Relaxed crystal structures

NiAu2As2 (P4/mmm), relaxed in r2SCAN+rVV10:
{"group": "P4/mmm", "cell": {"a": 2.824, "c": 10.791}, "sites": [["Ni", "1a", 0, 0, 0], ["Au", "2h", 0.5, 0.5, 0.3783], ["As", "2h", 0.5, 0.5, 0.1439]]}

NiAu2As2 (P21/c), relaxed in r2SCAN+rVV10:
{"group": "P2_1/c", "cell": {"a": 5.421, "b": 5.751, "c": 5.885, "beta": 101.23}, "sites": [["Ni", "2a", 0, 0, 0], ["Au", "2b", 0.5, 0, 0], ["Au", "2d", 0.5, 0, 0.5], ["As", "4e", 0.0645, 0.6408, 0.8676]]}

NiAu2As2 (P-3m1), relaxed in r2SCAN+rVV10:
{"group": "P-3m1", "cell": {"a": 3.138, "c": 9.651}, "sites": [["Ni", "1a", 0, 0, 0], ["As", "2d", "1/3", "2/3", 0.1651], ["Au", "2d", "2/3", "1/3", 0.3879]]}

NiAu2As2 (P21/c), relaxed in r2SCAN+rVV10:
{"group": "P2_1/c", "cell": {"a": 15.837, "b": 5.731, "c": 5.901, "beta": 108.64}, "sites": [["Ni", "2a", 0, 0, 0], ["Ni", "4e", 0.1863, -0.0019, 0.5217], ["As", "4e", 0.0364, 0.6324, 0.8949], ["As", "4e", 0.1542, 0.3676, 0.6318], ["As", "4e", 0.2186, 0.6296, 0.4092], ["Au", "4e", 0.3528, 0.2509, 0.6186], ["Au", "4e", 0.3697, 0.7617, 0.6442], ["Au", "2b", 0.5, 0, 0], ["Au", "2d", 0.5, 0, 0.5]]}

NiAu2As2 (P21/c), relaxed in r2SCAN+rVV10:
{"group": "P2_1/c", "cell": {"a": 15.513, "b": 5.749, "c": 5.86, "beta": 101.47}, "sites": [["Ni", "2a", 0, 0, 0], ["Ni", "4e", 0.1806, -0.0063, 0.4345], ["As", "4e", 0.0343, 0.6329, 0.883], ["As", "4e", 0.1525, 0.3659, 0.5552], ["As", "4e", 0.2175, 0.6336, 0.314], ["Au", "4e", 0.3549, 0.0051, 0.4317], ["Au", "4e", 0.3698, 0.0054, 0.9397], ["Au", "4e", 0.4989, 0.253, 0.2474]]}

NiAu2As2 (P-1), relaxed in r2SCAN+rVV10:
{"group": "P-1", "cell": {"a": 39.54, "b": 5.767, "c": 5.879, "alpha": 90.02, "beta": 89.5, "gamma": 87.39}, "sites": [["Ni", "2i", 0.0361, 0.9884, 0.1808], ["Ni", "2i", 0.036, 0.4889, 0.6809], ["Ni", "2i", 0.108, 0.9663, 0.541], ["Ni", "2i", 0.1081, 0.4659, 0.041], ["Ni", "2i", 0.1799, 0.9456, 0.8961], ["Ni", "2i", 0.1797, 0.4422, 0.3963], ["Ni", "2i", 0.2494, 0.9161, 0.233], ["Ni", "2i", 0.2494, 0.4268, 0.7329], ["As", "2i", 0.021, 0.3627, 0.3123], ["As", "2i", 0.021, 0.1241, 0.8124], ["As", "2i", 0.0509, 0.614, 0.0495], ["As", "2i", 0.0509, 0.854, 0.5497], ["As", "2i", 0.0931, 0.34, 0.6728], ["As", "2i", 0.0931, 0.1016, 0.1726], ["As", "2i", 0.1226, 0.5918, 0.4093], ["As", "2i", 0.1227, 0.8314, 0.9091], ["As", "2i", 0.1654, 0.318, 0.0286], ["As", "2i", 0.1653, 0.079, 0.5292], ["As", "2i", 0.1934, 0.5726, 0.7615], ["As", "2i", 0.1933, 0.807, 0.2614], ["As", "2i", 0.2382, 0.2903, 0.3694], ["As", "2i", 0.2388, 0.0575, 0.8684], ["As", "2i", 0.2626, 0.5511, 0.0923], ["As", "2i", 0.264, 0.7817, 0.5904], ["Au", "2i", 0.3167, 0.9255, 0.1367], ["Au", "2i", 0.3168, 0.4257, 0.6371], ["Au", "2i", 0.321, 0.9392, 0.6346], ["Au", "2i", 0.3217, 0.4126, 0.1357], ["Au", "2i", 0.3713, 0.1591, 0.8802], ["Au", "2i", 0.3714, 0.1619, 0.382], ["Au", "2i", 0.3712, 0.6632, 0.8821], ["Au", "2i", 0.3713, 0.6598, 0.3824], ["Au", "2i", 0.4228, 0.8963, 0.1298], ["Au", "2i", 0.4229, 0.8965, 0.6275], ["Au", "2i", 0.4227, 0.3961, 0.1277], ["Au", "2i", 0.4229, 0.3973, 0.63], ["Au", "2i", 0.4742, 0.1316, 0.8759], ["Au", "2i", 0.4743, 0.1329, 0.3765], ["Au", "2i", 0.4742, 0.6328, 0.8768], ["Au", "2i", 0.4743, 0.6316, 0.3756]]}

NiAu2As2 (P2/m), relaxed in r2SCAN+rVV10:
{"group": "P2/m", "cell": {"a": 75.966, "b": 3.574, "c": 4.623, "beta": 90.28}, "sites": [["Ni", "1a", 0, 0, 0], ["Ni", "2n", 0.038, 0.5, 0.5031], ["Ni", "2m", 0.0761, 0, 0.0063], ["Ni", "2n", 0.1141, 0.5, 0.5095], ["Ni", "2m", 0.1522, 0, 0.013], ["Ni", "2n", 0.1902, 0.5, 0.5164], ["Ni", "2m", 0.2281, 0, 0.0203], ["Ni", "2n", 0.2655, 0.5, 0.5192], ["As", "2n", 0.01, 0.5, 0.708], ["As", "2m", 0.0281, 0, 0.2095], ["As", "2m", 0.048, 0, 0.7968], ["As", "2n", 0.0661, 0.5, 0.2983], ["As", "2n", 0.0861, 0.5, 0.7143], ["As", "2m", 0.1041, 0, 0.2159], ["As", "2m", 0.1241, 0, 0.8034], ["As", "2n", 0.1422, 0.5, 0.3047], ["As", "2n", 0.1621, 0.5, 0.7206], ["As", "2m", 0.1803, 0, 0.2223], ["As", "2m", 0.2002, 0, 0.8099], ["As", "2n", 0.2184, 0.5, 0.313], ["As", "2n", 0.2382, 0.5, 0.7298], ["As", "2m", 0.2569, 0, 0.2223], ["As", "2m", 0.2768, 0, 0.7906], ["Au", "2n", 0.301, 0.5, 0.5669], ["Au", "2m", 0.3041, 0, 1.0962], ["Au", "2n", 0.3318, 0.5, 1.0068], ["Au", "2m", 0.3305, 0, 0.5165], ["Au", "2n", 0.359, 0.5, 0.4324], ["Au", "2m", 0.3596, 0, 0.9278], ["Au", "2n", 0.3876, 0.5, 0.844], ["Au", "2m", 0.3873, 0, 0.3458], ["Au", "2n", 0.4155, 0.5, 0.2597], ["Au", "2m", 0.4156, 0, 0.7583], ["Au", "2n", 0.4437, 0.5, 0.673], ["Au", "2m", 0.4437, 0, 0.1732], ["Au", "2m", 0.4719, 0, 0.5863], ["Au", "2n", 0.4719, -0.5, 1.0865], ["Au", "1d", 0.5, 0, 0], ["Au", "1h", 0.5, -0.5, 0.5]]}

NiAu2As2 (P-1), relaxed in r2SCAN+rVV10:
{"group": "P-1", "cell": {"a": 39.893, "b": 5.747, "c": 5.81, "alpha": 89.99, "beta": 87.98, "gamma": 88.18}, "sites": [["Ni", "2i", 0.0368, 0.9878, 0.166], ["Ni", "2i", 0.0368, 0.496, 0.666], ["Ni", "2i", 0.1062, 0.9804, 0.6493], ["Ni", "2i", 0.1062, 0.4727, 0.1493], ["Ni", "2i", 0.1796, 0.9584, 0.2833], ["Ni", "2i", 0.1797, 0.4623, 0.7834], ["Ni", "2i", 0.2479, 0.943, 0.7575], ["Ni", "2i", 0.248, 0.4478, 0.2578], ["As", "2i", 0.0197, 0.3607, 0.3055], ["As", "2i", 0.0197, 0.1307, 0.8054], ["As", "2i", 0.0517, 0.6083, 0.0418], ["As", "2i", 0.0517, 0.869, 0.5419], ["As", "2i", 0.0913, 0.36, 0.5328], ["As", "2i", 0.0913, 0.0998, 0.0329], ["As", "2i", 0.1234, 0.608, 0.7806], ["As", "2i", 0.1233, 0.8376, 0.2805], ["As", "2i", 0.1629, 0.3291, 0.1518], ["As", "2i", 0.1629, 0.0991, 0.6518], ["As", "2i", 0.194, 0.58, 0.401], ["As", "2i", 0.194, 0.8344, 0.9008], ["As", "2i", 0.2355, 0.3244, 0.8868], ["As", "2i", 0.2351, 0.0728, 0.387], ["As", "2i", 0.2641, 0.5792, 0.6115], ["As", "2i", 0.2633, 0.805, 0.1125], ["Au", "2i", 0.3154, 0.9138, 0.671], ["Au", "2i", 0.3153, 0.4186, 0.1702], ["Au", "2i", 0.3207, 0.9314, 0.174], ["Au", "2i", 0.3202, 0.3973, 0.6721], ["Au", "2i", 0.3707, 0.154, 0.9052], ["Au", "2i", 0.3709, 0.1531, 0.406], ["Au", "2i", 0.3705, 0.6521, 0.9075], ["Au", "2i", 0.3706, 0.654, 0.4079], ["Au", "2i", 0.4223, 0.8922, 0.1429], ["Au", "2i", 0.4224, 0.8912, 0.6444], ["Au", "2i", 0.4224, 0.3924, 0.1442], ["Au", "2i", 0.4225, 0.3916, 0.6433], ["Au", "2i", 0.4741, 0.1306, 0.8812], ["Au", "2i", 0.4741, 0.1304, 0.381], ["Au", "2i", 0.4741, 0.6304, 0.8814], ["Au", "2i", 0.4741, 0.631, 0.3813]]}

NiAu2As2 (P21/c), relaxed in r2SCAN+rVV10:
{"group": "P2_1/c", "cell": {"a": 39.938, "b": 5.739, "c": 5.873, "beta": 90.49}, "sites": [["Ni", "4e", 0.0357, -0.0003, 0.3192], ["Ni", "4e", 0.107, 0.0001, 0.9591], ["Ni", "4e", 0.1781, 0.0018, 0.6028], ["Ni", "4e", 0.2471, 0.5055, 0.7636], ["Au", "4e", 0.314, 0.5005, 0.857], ["Au", "4e", 0.3185, 0.0131, 0.8586], ["Au", "4e", 0.3682, 0.7483, 0.1135], ["Au", "4e", 0.3683, 0.2493, 0.6151], ["Au", "4e", 0.4194, 0.0004, 0.8697], ["Au", "4e", 0.4197, 0.5005, 0.8684], ["Au", "4e", 0.4707, 0.2501, 0.6231], ["Au", "4e", 0.4706, 0.7501, 0.1229], ["As", "4e", 0.0208, 0.1304, 0.6876], ["As", "4e", 0.0505, 0.6298, 0.4505], ["As", "4e", 0.0921, 0.1306, 0.3274], ["As", "4e", 0.1216, 0.6299, 0.0909], ["As", "4e", 0.1637, 0.13, 0.9702], ["As", "4e", 0.1916, 0.6326, 0.7377], ["As", "4e", 0.2361, 0.1335, 0.6276], ["As", "4e", 0.2609, 0.6338, 0.405]]}
